Relaxed point defects in DyNaW2O8 (P2/c)

Each is one defect in a periodic cell, named by the atoms that it adds and removes. Nearby atoms may have rearranged, and its site needn't be the most stable one. Unless it was free, the lattice is the bulk crystal's, which may come from another functional.

One O vacancy (Dy8Na8O63W16, charge +2), loosely relaxed in r2SCAN:
95
Lattice="0 -11.2304 0 -0.4416 -5.6152 10.2639 -10.3449 -5.6152 0.2197" pbc="T T T"
O -1.34 -10.825 0.194
O -1.239 -5.242 0.183
O -3.491 -11.833 0.526
O -3.408 -6.23 0.517
O -9.102 -14.597 0.708
O -3.788 -9.157 0.706
O -9.075 -8.914 0.694
O -3.715 -3.578 0.678
W -7.762 -10.085 1.035
Dy -0.066 -7.156 1.226
W -7.837 -15.812 1.287
Dy -0.097 -1.407 1.292
Na -5.136 -13.166 1.352
Na -5.21 -7.378 1.4
W -2.66 -10.188 1.517
W -2.561 -4.583 1.485
O -6.536 -9.325 2.002
O -1.324 -3.334 2.047
O -6.717 -14.735 2.066
O -1.398 -8.972 2.082
O -7.008 -6.21 2.283
O -8.364 -11.214 2.497
O -9.167 -16.45 2.62
O -1.449 -11.624 2.763
O -1.252 -5.964 2.77
O -3.612 -10.64 3.076
O -3.467 -4.997 3.056
O -9.24 -13.537 3.314
O -3.898 -13.313 3.274
O -9.193 -7.907 3.254
O -3.818 -7.643 3.255
W -7.96 -6.658 3.836
Na -5.328 -15.109 3.937
Dy -0.21 -9.811 3.866
Dy -0.297 -4.018 3.918
W -8.125 -12.306 4.024
Na -5.35 -9.413 3.986
W -2.79 -12.251 4.075
W -2.675 -6.63 4.072
O -6.708 -13.208 4.454
O -1.456 -7.872 4.645
O -6.803 -7.685 4.617
O -1.516 -13.485 4.652
O -7.132 -16.243 4.824
O -7.177 -10.639 4.905
O -9.279 -17.271 5.176
O -9.305 -11.736 5.313
O -1.572 -10.841 5.324
O -1.515 -5.197 5.335
O -3.732 -11.828 5.629
O -3.645 -6.228 5.615
O -4.028 -14.797 5.845
O -9.306 -14.594 5.831
O -4.038 -9.165 5.856
O -9.33 -9.001 5.858
W -8.055 -15.819 6.391
Dy -0.308 -12.678 6.424
Na -5.476 -13.016 6.501
W -8.043 -10.159 6.487
Na -5.439 -7.378 6.51
Dy -0.384 -7.12 6.506
W -2.903 -10.205 6.643
W -2.879 -15.81 6.657
O -6.906 -14.773 7.159
O -1.633 -14.585 7.217
O -1.646 -8.976 7.21
O -6.929 -9.097 7.266
O -7.236 -17.47 7.367
O -7.212 -11.807 7.451
O -9.374 -16.44 7.749
O -9.363 -10.81 7.793
O -1.647 -11.619 7.88
O -1.67 -5.999 7.903
O -3.827 -16.26 8.202
O -3.81 -10.64 8.214
O -9.418 -19.106 8.405
O -9.424 -13.486 8.412
O -4.106 -13.291 8.392
O -4.13 -7.688 8.425
W -8.169 -17.889 8.92
Dy -0.444 -9.762 8.931
Dy -0.424 -15.403 8.987
Na -5.514 -14.981 9.03
W -8.18 -12.262 8.993
Na -5.568 -9.446 9.095
W -2.964 -12.275 9.198
W -3 -6.65 9.227
O -7.012 -18.834 9.809
O -7.269 -16.155 9.809
O -1.704 -13.502 9.758
O -7.07 -13.318 9.819
O -1.722 -7.859 9.773
O -7.33 -10.632 10.006
O -9.403 -17.198 10.324
O -9.491 -11.632 10.321

One O vacancy (Dy8Na8O63W16, charge +1, atomic moments summing to 0.9 μB), loosely relaxed in r2SCAN:
95
Lattice="0 -11.2304 0 -0.4416 -5.6152 10.2639 -10.3449 -5.6152 0.2197" pbc="T T T"
O -1.338 -10.822 0.185
O -1.266 -5.213 0.165
O -3.487 -11.832 0.512
O -3.416 -6.227 0.52
O -9.086 -14.606 0.682
O -3.8 -9.164 0.711
O -9.11 -8.915 0.691
O -3.719 -3.565 0.683
W -7.827 -10.112 1.085
W -7.829 -15.811 1.282
Na -5.138 -13.145 1.346
Dy -0.091 -1.414 1.29
Na -5.221 -7.406 1.4
Dy -10.35 -12.764 1.496
W -2.658 -10.187 1.518
W -2.568 -4.58 1.489
O -6.598 -9.335 2.037
O -6.702 -14.735 2.052
O -1.41 -8.968 2.076
O -1.322 -3.347 2.066
O -6.992 -6.209 2.287
O -8.54 -11.222 2.45
O -9.155 -16.455 2.609
O -1.444 -11.622 2.747
O -1.294 -5.97 2.759
O -3.604 -10.636 3.077
O -3.498 -4.999 3.051
O -9.183 -7.903 3.25
O -9.285 -13.548 3.28
O -3.881 -13.304 3.264
O -3.841 -7.646 3.262
Dy -0.165 -9.751 3.843
W -7.951 -6.656 3.836
Na -5.326 -15.1 3.938
Dy -0.244 -4.071 3.917
Na -5.36 -9.433 3.99
W -8.043 -12.33 4.062
W -2.761 -12.255 4.071
W -2.696 -6.624 4.069
O -6.709 -13.327 4.542
O -1.494 -13.491 4.639
O -6.799 -7.687 4.62
O -1.478 -7.856 4.654
O -7.113 -16.252 4.831
O -7.135 -10.644 4.956
O -9.267 -17.257 5.165
O -9.318 -11.63 5.29
O -1.555 -10.828 5.305
O -1.538 -5.176 5.318
O -3.704 -11.837 5.629
O -3.664 -6.214 5.617
O -4.029 -14.779 5.847
O -9.291 -14.581 5.841
O -4.031 -9.172 5.851
O -9.32 -8.959 5.854
W -8.044 -15.809 6.388
Dy -0.294 -12.67 6.408
Na -5.47 -13.012 6.512
W -8.057 -10.148 6.486
Na -5.441 -7.396 6.512
Dy -0.341 -7.088 6.466
W -2.885 -10.205 6.635
W -2.884 -15.8 6.651
O -6.897 -14.783 7.185
O -1.633 -14.58 7.215
O -1.634 -8.969 7.197
O -6.921 -9.108 7.276
O -7.225 -17.466 7.379
O -7.217 -11.816 7.462
O -9.368 -16.44 7.725
O -9.362 -10.799 7.805
O -1.64 -11.623 7.871
O -1.667 -6.001 7.885
O -3.826 -16.251 8.201
O -3.798 -10.638 8.205
O -9.421 -19.104 8.389
O -9.429 -13.481 8.406
O -4.1 -13.289 8.411
O -4.128 -7.683 8.419
W -8.171 -17.891 8.922
Dy -0.435 -9.767 8.92
Dy -0.426 -15.391 8.985
W -8.175 -12.27 8.996
Na -5.538 -15.003 9.056
Na -5.561 -9.451 9.094
W -2.949 -12.272 9.211
W -2.991 -6.646 9.216
O -7.036 -18.865 9.81
O -1.695 -13.492 9.773
O -7.07 -13.335 9.818
O -1.722 -7.855 9.772
O -7.278 -16.212 9.884
O -7.315 -10.649 10.009
O -9.463 -17.186 10.251
O -9.486 -11.636 10.326

One Dy vacancy (Dy7Na8O64W16, charge -3), loosely relaxed in r2SCAN:
95
Lattice="0 -11.2304 0 -0.4416 -5.6152 10.2639 -10.3449 -5.6152 0.2197" pbc="T T T"
O -1.33 -10.832 0.168
O -3.476 -11.901 0.477
O -8.944 -14.662 0.606
O -3.423 -6.269 0.583
O -3.831 -9.223 0.695
O -9.074 -8.976 0.734
O -3.832 -3.558 0.764
W -7.788 -15.836 1.264
W -7.798 -10.215 1.283
Na -5.256 -13.04 1.404
Na -5.196 -7.424 1.375
W -2.666 -10.225 1.512
Dy -10.397 -7.1 1.499
W -2.648 -4.606 1.495
O -6.619 -9.165 2.018
O -1.377 -3.361 2.044
O -6.625 -14.831 2.082
O -7.024 -11.876 2.192
O -1.511 -9.05 2.169
O -6.974 -6.28 2.299
O -9.122 -16.445 2.608
O -1.445 -11.683 2.711
O -8.952 -10.654 2.796
O -1.441 -5.913 2.778
O -3.639 -10.709 3.05
O -3.648 -5.024 3.053
O -9.12 -13.566 3.325
O -3.884 -13.34 3.3
O -9.203 -7.851 3.28
O -3.843 -7.68 3.265
W -8.001 -12.279 3.777
W -7.929 -6.661 3.841
Dy -0.189 -4.181 3.815
Na -5.331 -9.43 3.941
Dy -10.5 -15.325 4.019
Na -5.345 -15.028 3.973
W -2.693 -6.618 4.029
W -2.745 -12.28 4.068
O -1.485 -13.494 4.647
O -6.733 -13.18 4.597
O -1.454 -7.843 4.653
O -6.795 -7.693 4.661
O -7.091 -16.249 4.837
O -7.075 -10.593 4.902
O -9.244 -17.243 5.176
O -9.241 -11.654 5.206
O -1.53 -10.818 5.259
O -1.514 -5.209 5.327
O -3.677 -11.836 5.625
O -3.669 -6.19 5.614
O -9.296 -14.601 5.844
O -3.984 -9.157 5.811
O -9.31 -8.986 5.827
O -4.008 -14.769 5.873
W -8.036 -15.819 6.4
W -8.038 -10.187 6.408
Na -5.446 -12.978 6.52
Na -5.447 -7.402 6.524
Dy -10.619 -18.3 6.621
W -2.856 -15.823 6.641
Dy -10.617 -12.684 6.637
W -2.851 -10.192 6.635
O -6.887 -14.761 7.166
O -1.599 -14.603 7.197
O -6.913 -9.149 7.238
O -1.584 -8.987 7.215
O -7.222 -17.413 7.427
O -7.214 -11.83 7.415
O -9.378 -16.437 7.714
O -1.65 -11.656 7.832
O -9.363 -10.818 7.782
O -1.648 -6.016 7.863
O -3.815 -10.602 8.143
O -3.802 -16.256 8.203
O -9.434 -19.074 8.384
O -9.405 -13.493 8.393
O -4.156 -13.189 8.44
O -4.095 -7.7 8.38
W -8.202 -17.846 9.01
Dy -0.395 -15.326 9.022
W -8.149 -12.277 8.971
Na -5.545 -15.028 9.058
Na -5.559 -9.429 9.101
Dy -10.703 -15.411 9.227
W -2.962 -6.665 9.199
W -2.892 -12.283 9.261
O -1.769 -13.566 9.713
O -7.004 -13.335 9.735
O -7.047 -18.901 9.775
O -1.686 -7.853 9.761
O -7.247 -16.244 9.988
O -7.256 -10.704 9.991
O -1.939 -10.657 10.246
O -9.45 -17.144 10.263
O -9.447 -11.684 10.329

One Dy vacancy (Dy7Na8O64W16, charge -2, atomic moments summing to 0.8 μB), loosely relaxed in r2SCAN:
95
Lattice="0 -11.2304 0 -0.4416 -5.6152 10.2639 -10.3449 -5.6152 0.2197" pbc="T T T"
O -1.333 -10.83 0.177
O -3.483 -11.905 0.479
O -8.923 -14.654 0.6
O -3.399 -6.257 0.573
O -3.843 -9.228 0.696
O -9.094 -8.977 0.738
O -3.82 -3.548 0.758
W -7.779 -15.837 1.264
W -7.84 -10.201 1.334
Na -5.26 -13.034 1.425
Na -5.193 -7.421 1.353
W -2.608 -4.587 1.438
W -2.673 -10.226 1.513
Dy -10.396 -7.084 1.497
O -6.633 -9.16 2.022
O -1.357 -3.364 2.037
O -6.611 -14.837 2.081
O -7.049 -11.866 2.203
O -1.53 -9.042 2.176
O -6.967 -6.284 2.297
O -9.118 -16.443 2.599
O -1.447 -11.679 2.713
O -8.997 -10.651 2.799
O -1.461 -5.906 2.802
O -3.647 -10.719 3.05
O -3.556 -5.025 3.06
O -9.14 -13.558 3.319
O -3.88 -13.354 3.307
O -9.204 -7.847 3.282
O -3.891 -7.679 3.283
W -8.015 -12.287 3.792
W -7.923 -6.662 3.839
Na -5.344 -9.45 3.948
Dy -0.198 -4.144 3.858
Dy -10.502 -15.339 4.003
Na -5.34 -15.028 3.985
W -2.75 -12.278 4.066
W -2.744 -6.648 4.083
O -1.483 -13.491 4.649
O -6.756 -13.198 4.605
O -1.468 -7.843 4.644
O -6.798 -7.701 4.661
O -7.088 -16.249 4.827
O -7.09 -10.596 4.901
O -9.243 -17.235 5.17
O -9.257 -11.645 5.205
O -1.526 -10.82 5.259
O -1.535 -5.214 5.34
O -3.676 -11.835 5.626
O -3.697 -6.207 5.636
O -9.296 -14.588 5.827
O -3.978 -9.157 5.798
O -9.313 -8.975 5.847
O -4.005 -14.781 5.876
W -8.046 -15.806 6.378
W -8.041 -10.188 6.414
Na -5.446 -12.985 6.521
Na -5.447 -7.433 6.523
Dy -10.618 -18.287 6.612
Dy -10.616 -12.672 6.647
W -2.851 -10.191 6.628
W -2.845 -15.81 6.663
O -6.89 -14.774 7.165
O -1.599 -14.589 7.214
O -6.917 -9.152 7.246
O -1.58 -8.977 7.196
O -7.196 -17.431 7.407
O -7.214 -11.831 7.414
O -9.358 -16.442 7.701
O -1.636 -11.648 7.834
O -9.366 -10.819 7.782
O -1.649 -6.007 7.87
O -3.804 -10.601 8.14
O -3.804 -16.254 8.215
O -9.423 -19.07 8.396
O -9.407 -13.49 8.391
O -4.134 -13.205 8.433
O -4.091 -7.707 8.379
W -8.152 -17.873 8.961
Dy -0.391 -15.339 9.037
W -8.142 -12.275 8.973
Na -5.552 -15.029 9.051
Na -5.55 -9.45 9.094
Dy -10.692 -15.377 9.185
W -2.878 -12.29 9.247
W -2.968 -6.666 9.201
O -1.75 -13.56 9.72
O -7.009 -13.351 9.73
O -7 -18.903 9.755
O -1.684 -7.85 9.758
O -7.333 -16.249 9.981
O -7.247 -10.716 9.991
O -9.431 -17.137 10.241
O -1.895 -10.653 10.239
O -9.444 -11.678 10.326

One W vacancy (Dy8Na8O64W15, charge -6), loosely relaxed in r2SCAN:
95
Lattice="0 -11.2304 0 -0.4416 -5.6152 10.2639 -10.3449 -5.6152 0.2197" pbc="T T T"
O -1.417 -10.755 0.082
O -1.361 -5.127 0.068
O -3.532 -11.814 0.454
O -3.488 -6.146 0.483
O -9.313 -14.359 0.7
O -3.84 -9.143 0.73
O -3.761 -3.492 0.74
O -9.095 -9.022 0.793
W -7.681 -10.178 1.292
Na -5.252 -7.274 1.302
Na -5.237 -12.997 1.39
Dy -10.301 -12.763 1.463
W -2.692 -10.216 1.484
W -2.61 -4.556 1.509
Dy -10.216 -7.079 1.59
O -6.646 -8.944 1.945
O -1.465 -9.035 2.128
O -1.327 -3.411 2.115
O -6.685 -11.475 2.29
O -6.953 -13.851 2.587
O -1.551 -11.735 2.611
O -9.004 -11.01 2.554
O -6.74 -6.239 2.553
O -1.472 -6.046 2.687
O -9.244 -16.742 2.814
O -3.644 -10.661 3.048
O -3.604 -4.974 3.037
O -3.928 -13.341 3.3
O -9.069 -8.037 3.283
O -3.901 -7.649 3.259
O -9.372 -13.504 3.387
W -7.726 -12.612 3.603
W -7.872 -6.661 3.821
Na -5.464 -15.023 3.948
Na -5.428 -9.396 3.89
Dy -10.396 -15.434 3.973
W -2.756 -12.288 4.045
Dy -10.309 -9.912 4.049
W -2.748 -6.625 4.075
O -1.496 -13.467 4.645
O -1.545 -7.816 4.711
O -7.06 -10.723 4.779
O -6.829 -7.72 4.79
O -7.094 -16.247 4.906
O -6.919 -13.283 5.01
O -9.276 -11.626 5.152
O -1.565 -10.799 5.192
O -1.6 -5.118 5.214
O -9.19 -17.321 5.342
O -3.702 -11.842 5.606
O -3.738 -6.18 5.608
O -9.329 -14.657 5.837
O -3.979 -9.167 5.786
O -9.312 -9.059 5.85
O -3.992 -14.751 5.88
W -8.004 -10.361 6.323
W -8.072 -15.845 6.432
Na -5.466 -7.468 6.533
Dy -10.557 -18.411 6.626
W -2.825 -15.804 6.644
Na -5.467 -13.017 6.609
W -2.831 -10.202 6.588
Dy -10.458 -12.698 6.656
O -6.865 -9.285 7.132
O -6.887 -14.864 7.25
O -1.595 -9.028 7.213
O -1.576 -14.648 7.283
O -7.322 -11.94 7.282
O -7.176 -17.468 7.473
O -9.403 -10.869 7.726
O -1.756 -6.142 7.733
O -9.369 -16.49 7.778
O -1.703 -11.711 7.76
O -3.816 -10.592 8.134
O -3.815 -16.231 8.192
O -9.344 -19.123 8.359
O -9.45 -13.559 8.366
O -4.177 -13.235 8.439
O -4.127 -7.688 8.417
W -8.145 -17.899 9.001
Na -5.567 -15.009 9.092
W -8.108 -12.11 9.071
Na -5.581 -9.406 9.085
Dy -10.591 -15.267 9.203
W -2.973 -12.212 9.185
W -2.954 -6.646 9.184
Dy -10.506 -20.988 9.408
O -7.27 -10.672 9.648
O -7.032 -13.338 9.738
O -6.968 -18.891 9.808
O -1.813 -13.442 9.782
O -1.721 -7.821 9.823
O -7.276 -16.213 9.944
O -9.59 -11.735 10.215
O -9.448 -17.187 10.262

One W vacancy (Dy8Na8O64W15, charge -5, atomic moments summing to 0.8 μB), loosely relaxed in r2SCAN:
95
Lattice="0 -11.2304 0 -0.4416 -5.6152 10.2639 -10.3449 -5.6152 0.2197" pbc="T T T"
O -1.4 -10.76 0.094
O -1.33 -5.144 0.107
O -3.518 -11.806 0.465
O -3.464 -6.162 0.486
O -9.204 -14.361 0.659
O -3.825 -9.14 0.739
O -3.766 -3.501 0.735
O -9.104 -9.03 0.784
W -7.693 -10.172 1.292
Na -5.251 -7.265 1.31
Na -5.227 -12.99 1.389
Dy -10.376 -12.661 1.527
W -2.681 -10.211 1.498
W -2.614 -4.552 1.516
Dy -10.221 -7.059 1.575
O -6.657 -8.938 1.937
O -1.423 -9.025 2.098
O -1.339 -3.399 2.122
O -6.693 -11.47 2.292
O -6.744 -6.211 2.544
O -6.961 -13.847 2.576
O -1.538 -11.722 2.632
O -9.02 -10.992 2.557
O -1.467 -6.029 2.711
O -9.242 -16.687 2.776
O -3.6 -4.98 3.044
O -3.626 -10.644 3.061
O -9.381 -13.522 3.319
O -3.92 -13.332 3.302
O -9.086 -8.003 3.272
O -3.902 -7.649 3.267
W -7.73 -12.604 3.594
W -7.879 -6.638 3.81
Na -5.471 -15.044 3.906
Na -5.428 -9.397 3.883
Dy -10.411 -15.445 4.004
W -2.751 -12.288 4.061
Dy -10.32 -9.89 4.06
W -2.752 -6.631 4.089
O -1.492 -13.468 4.661
O -1.544 -7.83 4.698
O -7.066 -10.72 4.762
O -6.84 -7.708 4.768
O -7.099 -16.24 4.909
O -6.922 -13.274 4.999
O -9.281 -11.641 5.132
O -1.566 -10.806 5.217
O -1.598 -5.133 5.227
O -9.214 -17.301 5.323
O -3.701 -11.847 5.619
O -3.732 -6.196 5.629
O -9.328 -14.647 5.84
O -3.988 -9.176 5.804
O -3.997 -14.759 5.867
O -9.305 -9.051 5.852
W -8.002 -10.361 6.305
W -8.081 -15.845 6.433
Na -5.475 -7.474 6.524
Dy -10.548 -18.408 6.639
W -2.841 -15.809 6.64
Na -5.463 -13.035 6.611
W -2.835 -10.206 6.602
Dy -10.464 -12.707 6.651
O -6.867 -9.293 7.124
O -1.602 -9.019 7.215
O -6.893 -14.876 7.258
O -1.581 -14.645 7.271
O -7.324 -11.944 7.277
O -7.198 -17.492 7.455
O -9.411 -10.877 7.69
O -9.371 -16.505 7.787
O -1.68 -11.701 7.782
O -1.721 -6.109 7.774
O -3.818 -16.238 8.188
O -3.8 -10.611 8.161
O -9.374 -19.155 8.449
O -9.456 -13.553 8.377
O -4.133 -13.264 8.441
O -4.121 -7.683 8.416
W -8.134 -17.897 9.003
Na -5.566 -15.011 9.103
W -8.11 -12.117 9.054
Na -5.582 -9.417 9.081
Dy -10.606 -15.271 9.197
W -2.949 -12.229 9.193
W -2.95 -6.647 9.193
Dy -10.581 -21.099 9.27
O -7.299 -10.663 9.637
O -7.022 -13.325 9.735
O -6.96 -18.893 9.806
O -1.744 -13.443 9.791
O -1.728 -7.833 9.827
O -7.299 -16.217 9.934
O -9.611 -11.699 10.192
O -9.445 -17.242 10.297

One interstitial O atom (Dy8Na8O65W16, charge -2), loosely relaxed in r2SCAN:
97
Lattice="0 -11.2304 0 -0.4416 -5.6152 10.2639 -10.3449 -5.6152 0.2197" pbc="T T T"
O -1.269 -5.245 0.131
O -1.305 -10.845 0.225
O -3.45 -11.849 0.519
O -3.444 -6.227 0.467
O -3.737 -3.548 0.628
O -9.064 -14.599 0.715
O -3.806 -9.189 0.724
O -9.041 -9.006 0.713
W -7.816 -15.813 1.283
W -7.782 -10.223 1.283
Dy -0.071 -7.076 1.311
Na -5.21 -13.078 1.395
Na -5.188 -7.38 1.438
W -2.591 -4.573 1.447
W -2.646 -10.212 1.519
Dy -10.396 -7.064 1.512
O -1.392 -8.986 2.044
O -6.662 -14.798 2.094
O -6.649 -9.174 2.077
O -1.347 -3.34 2.054
O -6.956 -11.833 2.309
O -6.99 -6.219 2.299
O -9.142 -16.432 2.637
O -9.116 -10.854 2.609
O -1.433 -11.627 2.742
O -1.438 -5.99 2.71
O -3.608 -5.05 2.874
O -3.591 -10.645 3.083
O -9.146 -13.502 3.254
O -3.886 -13.324 3.279
O -9.172 -7.862 3.263
O -3.89 -7.667 3.41
W -7.926 -12.279 3.867
Dy -0.209 -9.733 3.851
W -7.932 -6.639 3.861
Dy -10.483 -9.759 4.013
Na -5.331 -9.417 3.996
Na -5.257 -15.108 4.063
W -2.751 -12.277 4.076
W -2.769 -6.566 4.172
O -1.354 -7.859 4.465
O -1.475 -13.475 4.61
O -6.776 -13.308 4.661
O -6.773 -7.658 4.653
O -7.148 -16.219 4.84
O -7.081 -10.638 4.855
O -4.122 -5.501 5.125
O -9.252 -17.297 5.224
O -9.234 -11.662 5.2
O -1.519 -5.042 5.178
O -1.545 -10.846 5.296
O -3.699 -11.845 5.623
O -9.331 -14.614 5.85
O -9.278 -8.99 5.813
O -4.011 -9.207 5.889
O -3.934 -14.582 6.119
O -2.716 -6.831 6.145
W -8.078 -15.818 6.411
Dy -0.314 -12.785 6.419
W -8.029 -10.196 6.415
Dy -0.473 -7.075 6.372
Na -5.209 -7.225 6.464
W -2.901 -15.915 6.564
Na -5.459 -13.007 6.57
W -2.848 -10.237 6.651
O -6.928 -14.791 7.212
O -1.558 -14.665 7.19
O -6.878 -9.151 7.184
O -1.582 -9.052 7.24
O -7.19 -17.453 7.42
O -7.193 -11.828 7.418
O -9.352 -16.455 7.776
O -1.65 -11.691 7.843
O -9.304 -10.778 7.789
O -1.511 -5.947 8.057
O -3.806 -16.367 8.173
O -3.804 -10.691 8.196
O -9.383 -19.112 8.392
O -9.426 -13.468 8.378
O -4.139 -13.343 8.476
O -4.059 -7.741 8.474
W -8.137 -17.9 8.965
Dy -0.424 -15.387 8.962
W -8.177 -12.268 8.959
Na -5.553 -9.443 9.05
Na -5.538 -15.094 9.058
Dy -10.7 -15.39 9.211
W -2.956 -12.311 9.196
W -2.926 -6.658 9.222
O -6.99 -18.924 9.772
O -1.692 -13.509 9.793
O -7.017 -13.289 9.759
O -1.664 -7.891 9.795
O -7.289 -16.263 9.987
O -7.313 -10.627 9.994
O -9.44 -17.28 10.327
O -9.449 -11.659 10.342

One interstitial O atom (Dy8Na8O65W16, charge -1, atomic moments summing to 0.9 μB), loosely relaxed in r2SCAN:
97
Lattice="0 -11.2304 0 -0.4416 -5.6152 10.2639 -10.3449 -5.6152 0.2197" pbc="T T T"
O -1.279 -5.229 0.141
O -1.302 -10.837 0.208
O -3.447 -11.842 0.518
O -3.438 -6.229 0.49
O -9.056 -14.598 0.715
O -3.789 -9.183 0.726
O -9.053 -8.996 0.705
O -3.745 -3.555 0.669
W -7.805 -15.814 1.283
W -7.798 -10.214 1.278
Na -5.212 -13.059 1.402
Na -5.203 -7.396 1.41
Dy -10.388 -12.7 1.516
W -2.632 -10.207 1.522
Dy -10.386 -7.069 1.509
W -2.593 -4.579 1.468
O -6.654 -14.797 2.09
O -6.661 -9.17 2.072
O -1.375 -8.987 2.057
O -1.345 -3.358 2.064
O -6.969 -11.83 2.304
O -6.981 -6.221 2.293
O -9.132 -16.44 2.627
O -9.128 -10.843 2.613
O -1.419 -11.636 2.739
O -1.428 -6.023 2.712
O -3.575 -5.04 2.956
O -3.574 -10.646 3.082
O -9.148 -13.499 3.26
O -3.871 -13.323 3.282
O -9.17 -7.866 3.27
O -3.858 -7.692 3.355
Dy -0.176 -9.75 3.85
W -7.926 -12.273 3.862
W -7.923 -6.643 3.854
Na -5.277 -15.092 4.046
Dy -10.481 -9.76 4.039
Na -5.335 -9.437 3.97
W -2.735 -12.278 4.076
W -2.734 -6.61 4.119
O -1.346 -7.853 4.503
O -1.463 -13.48 4.627
O -6.77 -7.668 4.646
O -6.773 -13.297 4.656
O -7.126 -16.227 4.84
O -7.094 -10.63 4.853
O -9.245 -17.275 5.206
O -9.244 -11.654 5.202
O -4.125 -5.631 5.186
O -1.552 -5.1 5.206
O -1.532 -10.837 5.298
O -3.679 -11.849 5.627
O -9.31 -14.602 5.849
O -9.287 -8.983 5.827
O -4.03 -9.232 5.873
O -3.934 -14.587 6.045
O -2.914 -6.86 6.111
W -8.058 -15.811 6.409
Dy -0.284 -12.735 6.415
W -8.033 -10.191 6.416
Dy -0.41 -7.07 6.39
Na -5.325 -7.331 6.514
W -2.879 -15.852 6.596
Na -5.453 -12.989 6.566
W -2.851 -10.234 6.647
O -6.906 -14.785 7.205
O -1.577 -14.65 7.202
O -6.882 -9.149 7.19
O -1.598 -9.012 7.217
O -7.195 -17.449 7.419
O -7.195 -11.82 7.42
O -9.353 -16.448 7.763
O -1.643 -11.672 7.849
O -9.323 -10.792 7.773
O -1.537 -5.954 8.001
O -3.808 -16.334 8.163
O -3.795 -10.674 8.204
O -9.39 -19.106 8.396
O -9.424 -13.466 8.37
O -4.122 -13.329 8.465
O -4.078 -7.725 8.487
W -8.138 -17.893 8.969
Dy -0.398 -15.394 8.978
W -8.17 -12.266 8.959
Na -5.544 -15.079 9.073
Na -5.553 -9.449 9.074
Dy -10.71 -15.384 9.198
W -2.949 -12.296 9.205
W -2.933 -6.652 9.224
O -6.994 -18.921 9.772
O -1.686 -13.501 9.784
O -7.021 -13.296 9.757
O -1.671 -7.879 9.787
O -7.298 -16.258 9.988
O -7.31 -10.634 9.991
O -9.449 -17.269 10.32
O -9.456 -11.648 10.327

One interstitial Dy atom (Dy9Na8O64W16, charge +3), loosely relaxed in r2SCAN:
97
Lattice="0 -11.2304 0 -0.4416 -5.6152 10.2639 -10.3449 -5.6152 0.2197" pbc="T T T"
O -1.288 -10.872 0.212
O -1.284 -5.244 0.207
O -3.43 -11.911 0.53
O -3.47 -6.28 0.534
O -9.144 -14.591 0.731
O -3.754 -9.264 0.681
O -9.021 -9.006 0.777
O -3.726 -3.645 0.761
W -7.966 -15.831 1.314
W -7.836 -10.272 1.333
Na -5.245 -7.782 1.309
Dy -0.079 -7.118 1.314
Na -5.226 -13.047 1.404
Na -5.231 -5.205 1.443
W -2.605 -10.261 1.509
Dy -10.39 -7.111 1.566
W -2.491 -4.599 1.552
O -6.738 -14.88 2.125
O -1.405 -9.022 2.114
O -6.619 -9.308 2.218
O -1.327 -3.357 2.168
O -7 -6.292 2.33
O -6.99 -11.907 2.366
O -9.169 -16.504 2.679
O -9.148 -10.881 2.666
O -1.476 -11.666 2.779
O -1.439 -6.044 2.764
O -3.596 -5.087 3.042
O -3.652 -10.654 3.073
O -9.22 -13.552 3.31
O -3.891 -13.346 3.296
O -9.153 -7.905 3.345
O -3.992 -7.759 3.362
W -7.97 -12.356 3.89
Dy -0.203 -9.816 3.91
W -7.9 -6.693 3.902
Na -5.352 -15.034 4.105
W -2.755 -12.329 4.116
Dy -5.316 -9.552 4.096
W -2.789 -6.67 4.099
Dy -10.483 -9.81 4.154
O -6.702 -7.772 4.64
O -1.522 -13.526 4.718
O -6.832 -13.363 4.715
O -1.545 -7.892 4.656
O -7.095 -16.327 4.906
O -7.053 -10.683 4.904
O -9.253 -17.299 5.221
O -9.226 -11.651 5.241
O -1.561 -5.269 5.309
O -1.566 -10.873 5.36
O -3.783 -11.79 5.595
O -3.714 -6.239 5.638
O -4 -14.804 5.906
O -9.332 -14.637 5.874
O -4.036 -9.184 5.899
O -9.283 -9.009 5.896
Dy -0.289 -7.111 6.439
W -8.076 -15.85 6.451
W -8.054 -10.231 6.484
Na -5.47 -13.055 6.587
Dy -10.621 -18.328 6.687
W -2.854 -15.847 6.678
W -2.85 -10.244 6.709
Na -5.446 -7.296 6.676
O -6.935 -14.807 7.227
O -1.597 -14.633 7.227
O -6.874 -9.172 7.183
O -1.627 -9.01 7.249
O -7.231 -17.462 7.483
O -7.194 -11.835 7.493
O -9.384 -16.468 7.8
O -9.347 -10.832 7.812
O -1.695 -11.663 7.873
O -1.625 -6.061 7.898
O -3.787 -16.32 8.223
O -3.822 -10.679 8.233
O -9.417 -13.487 8.448
O -4.13 -13.367 8.441
O -4.063 -7.762 8.445
O -9.424 -19.121 8.46
W -8.162 -17.922 9.03
Dy -0.425 -15.41 8.986
Na -5.57 -15.161 9.043
W -8.149 -12.293 9.029
Na -5.57 -9.426 9.035
Dy -10.704 -15.388 9.239
W -3.003 -12.327 9.23
W -2.935 -6.717 9.236
O -7.017 -18.966 9.804
O -1.721 -13.51 9.796
O -7.02 -13.354 9.803
O -1.667 -7.916 9.829
O -7.313 -16.293 10.067
O -7.322 -10.673 10.088
O -9.454 -17.275 10.4
O -9.474 -11.656 10.382
